Relaxed structures from a DFT study of these cases:
- bis(ethylcyclopentadienyl)ruthenium adsorbed on a full inhibitor layer of trichloro(propyl)silane (bound by Si(nPr)Cl3 → SiC3H7Cl2* + Cl*; 2.0 per nm²) on bare Cu(111)
- the reaction Ru(EtCp)2 → C14H17Ru* + H* (by C-H scission; Ru(EtCp)2 = bis(ethylcyclopentadienyl)ruthenium) at a full inhibitor layer of trichloro(propyl)silane (bound by Si(nPr)Cl3 → SiC3H7Cl2* + Cl*; 2.0 per nm²) on bare Cu(111)
- the reaction Ru(EtCp)2 → Ru(EtCp)* + EtCp* (Ru(EtCp)2 = bis(ethylcyclopentadienyl)ruthenium) at a full inhibitor layer of trichloro(propyl)silane (bound by Si(nPr)Cl3 → SiC3H7Cl2* + Cl*; 2.0 per nm²) on bare Cu(111)
- the reaction [Cl]* + Ru(EtCp)2 → EtCp* + [Cl]Ru(EtCp) (Ru(EtCp)2 = bis(ethylcyclopentadienyl)ruthenium) at a full inhibitor layer of trichloro(propyl)silane (bound by Si(nPr)Cl3 → SiC3H7Cl2* + Cl*; 2.0 per nm²) on bare Cu(111)
- bis(ethylcyclopentadienyl)ruthenium adsorbed on a full inhibitor layer of trichloro(propyl)silane (bound by Si(nPr)Cl3 → SiC3H7Cl2* + Cl*; 2.0 per nm²), less one molecule per cell, on bare Cu(111)
- the reaction Ru(EtCp)2 → Ru(EtCp)* + EtCp* (Ru(EtCp)2 = bis(ethylcyclopentadienyl)ruthenium) at a full inhibitor layer of trichloro(propyl)silane (bound by Si(nPr)Cl3 → SiC3H7Cl2* + Cl*; 2.0 per nm²), less one molecule per cell, on bare Cu(111)
- the reaction Ru(EtCp)2 → C14H17Ru* + H* (by C-H scission; Ru(EtCp)2 = bis(ethylcyclopentadienyl)ruthenium) at a full inhibitor layer of trichloro(propyl)silane (bound by Si(nPr)Cl3 → SiC3H7Cl2* + Cl*; 2.0 per nm²), less one molecule per cell, on bare Cu(111)
- the reaction [Cl]* + Ru(EtCp)2 → EtCp* + [Cl]Ru(EtCp) (Ru(EtCp)2 = bis(ethylcyclopentadienyl)ruthenium) at a full inhibitor layer of trichloro(propyl)silane (bound by Si(nPr)Cl3 → SiC3H7Cl2* + Cl*; 2.0 per nm²), less one molecule per cell, on bare Cu(111)

They can include metastable forms and reference structures, such as a clean host or a free molecule. Learned potentials proposed many of the starting structures, and made any amorphous part.

A slab (C13Cl5Cu108H23Si2), relaxed in r2SCAN+rVV10 with the first 54 atoms held:
151
Lattice="13.0813 0 0 -6.5407 11.3288 0 0 0 27.5" pbc="T T F"
Cu 2.907 0 6
Cu 7.267 0 6
Cu 11.628 0 6
Cu 0.727 1.259 6
Cu 5.087 1.259 6
Cu 9.448 1.259 6
Cu -1.454 2.518 6
Cu 2.907 2.518 6
Cu 7.267 2.518 6
Cu 0.727 3.776 6
Cu 5.087 3.776 6
Cu 9.448 3.776 6
Cu -1.454 5.035 6
Cu 2.907 5.035 6
Cu 7.267 5.035 6
Cu -3.634 6.294 6
Cu 0.727 6.294 6
Cu 5.087 6.294 6
Cu -1.454 7.553 6
Cu 2.907 7.553 6
Cu 7.267 7.553 6
Cu -3.634 8.811 6
Cu 0.727 8.811 6
Cu 5.087 8.811 6
Cu -5.814 10.07 6
Cu -1.453 10.07 6
Cu 2.907 10.07 6
Cu 1.454 0 8.055
Cu 5.814 0 8.055
Cu 10.174 0 8.055
Cu -0.727 1.259 8.055
Cu 3.634 1.259 8.055
Cu 7.994 1.259 8.055
Cu 1.454 2.518 8.055
Cu 5.814 2.518 8.055
Cu 10.174 2.518 8.055
Cu -0.727 3.776 8.055
Cu 3.634 3.776 8.055
Cu 7.994 3.776 8.055
Cu -2.907 5.035 8.055
Cu 1.454 5.035 8.055
Cu 5.814 5.035 8.055
Cu -0.727 6.294 8.055
Cu 3.634 6.294 8.055
Cu 7.994 6.294 8.055
Cu -2.907 7.553 8.055
Cu 1.454 7.553 8.055
Cu 5.814 7.553 8.055
Cu -5.087 8.811 8.055
Cu -0.727 8.811 8.055
Cu 3.634 8.811 8.055
Cu -2.907 10.07 8.055
Cu 1.454 10.07 8.055
Cu 5.814 10.07 8.055
Cu 8.704 0 10.126
Cu 6.543 1.228 10.116
Cu 10.896 1.245 10.101
Cu 2.176 1.252 10.076
Cu -0.017 2.51 10.107
Cu 4.358 2.498 10.084
Cu 8.723 2.499 10.099
Cu 2.164 3.762 10.09
Cu 6.532 3.766 10.076
Cu 10.906 3.761 10.133
Cu -0.019 5.026 10.083
Cu 4.35 5.021 10.091
Cu 8.711 5.025 10.085
Cu -2.177 6.279 10.107
Cu 2.17 6.265 10.089
Cu 6.537 6.288 10.087
Cu 0.005 7.546 10.121
Cu 4.368 7.548 10.091
Cu 8.705 7.541 10.083
Cu -2.176 8.815 10.101
Cu 2.155 8.795 10.094
Cu 6.535 8.812 10.088
Cu -4.381 10.055 10.1
Cu 4.358 10.056 10.124
Cu -2.174 11.297 10.107
Cu 6.527 11.305 10.126
Cu -0.004 10.06 10.173
Cu 0.751 1.251 12.09
Cu 5.06 1.264 12.104
Cu 2.906 2.501 12.124
Cu 7.252 2.55 12.1
Cu 0.735 3.768 12.144
Cu 5.08 3.758 12.115
Cu 9.411 3.804 12.112
Cu 2.929 4.997 12.137
Cu 7.254 5.03 12.129
Cu 0.739 6.238 12.121
Cu 5.083 6.247 12.116
Cu 9.42 6.292 12.108
Cu -1.472 7.54 12.107
Cu 2.925 7.502 12.076
Cu 7.237 7.545 12.132
Cu -3.655 8.778 12.094
Cu 2.894 10.025 12.085
Cu -3.656 11.326 12.094
Cu 7.272 0.04 12.25
Cu 9.423 1.291 12.154
Cu -1.438 2.528 12.176
Cu -1.471 5.04 12.201
Cu 0.741 8.75 12.207
Cu 5.089 8.767 12.19
Cu -1.519 10.067 12.232
Cu 7.269 10.053 12.207
Cu 5.085 11.293 12.16
Cl 10.897 1.218 14.045
Si 6.687 8.318 14.235
Si 0.464 4.433 14.294
C -0.311 8.921 14.297
C 1.049 9.34 14.283
H 6.986 5.307 14.38
C -1.138 10.093 14.37
C 1.063 10.781 14.364
H -0.651 7.91 14.488
H 1.894 8.708 14.516
C -0.278 11.237 14.465
H 8.473 0.037 14.635
H 2.133 1.78 14.63
H 6.458 2.045 14.597
H 4.809 1.455 14.739
H -2.177 10.09 14.681
Cl -1.459 5.196 14.899
Cl -5.535 10.18 14.877
C 5.847 1.238 15.019
Cl 1.77 5.967 15.006
Cl 4.712 8.511 15.016
H 8.571 7.132 15.2
C 6.974 5.687 15.417
C 7.499 7.118 15.439
H -0.085 2.374 15.494
C 2.08 2.391 15.544
H 2.893 3.123 15.464
C 0.73 3.1 15.588
H 5.923 5.67 15.724
H 8.839 4.716 15.93
H 7.411 3.729 16.244
C 7.804 4.746 16.279
H 7.385 7.555 16.439
C 5.991 1.242 16.546
H 0.597 3.609 16.552
H 3.196 0.902 16.672
H 7.04 1.15 16.83
C 2.295 1.51 16.768
H 1.451 0.834 16.913
H 5.448 0.406 16.991
H 5.598 2.169 16.968
H 7.812 5.069 17.323
H 2.393 2.118 17.671
